Relaxed point defects in PtSi64 (R-3m)

Each is one defect in a periodic cell, named by the atoms that it adds and removes. Nearby atoms may have rearranged, and its site needn't be the most stable one. Unless it was free, the lattice is the bulk crystal's, which may come from another functional.

One interstitial Mg atom (MgPtSi64), relaxed in r2SCAN with the lattice free:
66
Lattice="7.7018 4.4526 6.2942 -7.7561 4.542 6.2977 0.0502 -8.9854 6.2895" pbc="T T T"
Si 0.02 -2.215 2.78
Si -1.945 1.15 2.76
Si 1.907 1.158 2.759
Si -0.009 0.031 3.545
Si -0.05 -6.574 5.904
Si -1.916 -3.309 5.887
Si 1.939 -3.32 5.913
Si -3.825 -0.043 5.904
Si -0.004 0.018 5.911
Si 3.867 0.026 5.895
Si -1.838 3.383 5.948
Si 1.955 3.38 5.885
Si 5.811 3.429 5.906
Si -0.018 -4.385 6.707
Si -1.913 -1.126 6.706
Si 1.939 -1.08 6.691
Si 0.072 2.247 6.72
Si 3.885 2.268 6.681
Si -3.703 2.133 6.772
Si -3.823 -4.439 8.977
Si 5.771 -1.098 9.031
Si 3.864 2.245 9.042
Si 1.91 5.562 9.027
Si 3.867 -4.462 9.074
Si 0.022 -4.44 9.071
Si -5.815 -1.061 9.062
Si -1.933 -1.093 9.07
Si 1.925 -1.09 9.059
Si -3.866 2.296 9.103
Si -0.017 2.279 9.08
Si -1.977 5.665 9.077
Si -1.895 -5.593 9.838
Si 1.948 -5.605 9.831
Si 3.856 -2.217 9.848
Si 1.923 1.147 9.849
Si 5.786 1.127 9.827
Si -5.811 1.18 9.848
Si 3.843 4.468 9.83
Si -3.917 4.556 9.829
Si -3.885 -2.188 9.858
Si -0.003 -2.205 9.862
Si -1.943 1.15 9.864
Si -0.047 4.524 9.853
Mg -4.231 -4.638 11.662
Si 1.996 6.463 11.775
Si -0.002 -2.202 12.219
Si 3.828 -2.229 12.209
Si 1.906 1.142 12.218
Si -1.928 1.171 12.219
Si -0.045 4.499 12.221
Si -3.907 -2.074 12.258
Si 3.857 0.023 12.924
Si 1.915 -3.391 12.961
Si -1.943 -3.303 13.005
Si 5.772 -3.32 12.982
Si -5.927 -3.105 13.022
Si -0.017 0.035 13.03
Si -3.87 0.138 13.019
Si -1.985 3.397 12.972
Si 1.895 3.374 12.993
Si -0.097 6.705 13.038
Si -0.031 0.081 15.41
Si 1.926 -1.172 15.927
Si -1.961 -1.067 16.133
Si -0.07 2.333 16.138
Pt 0.862 -0.459 18.003
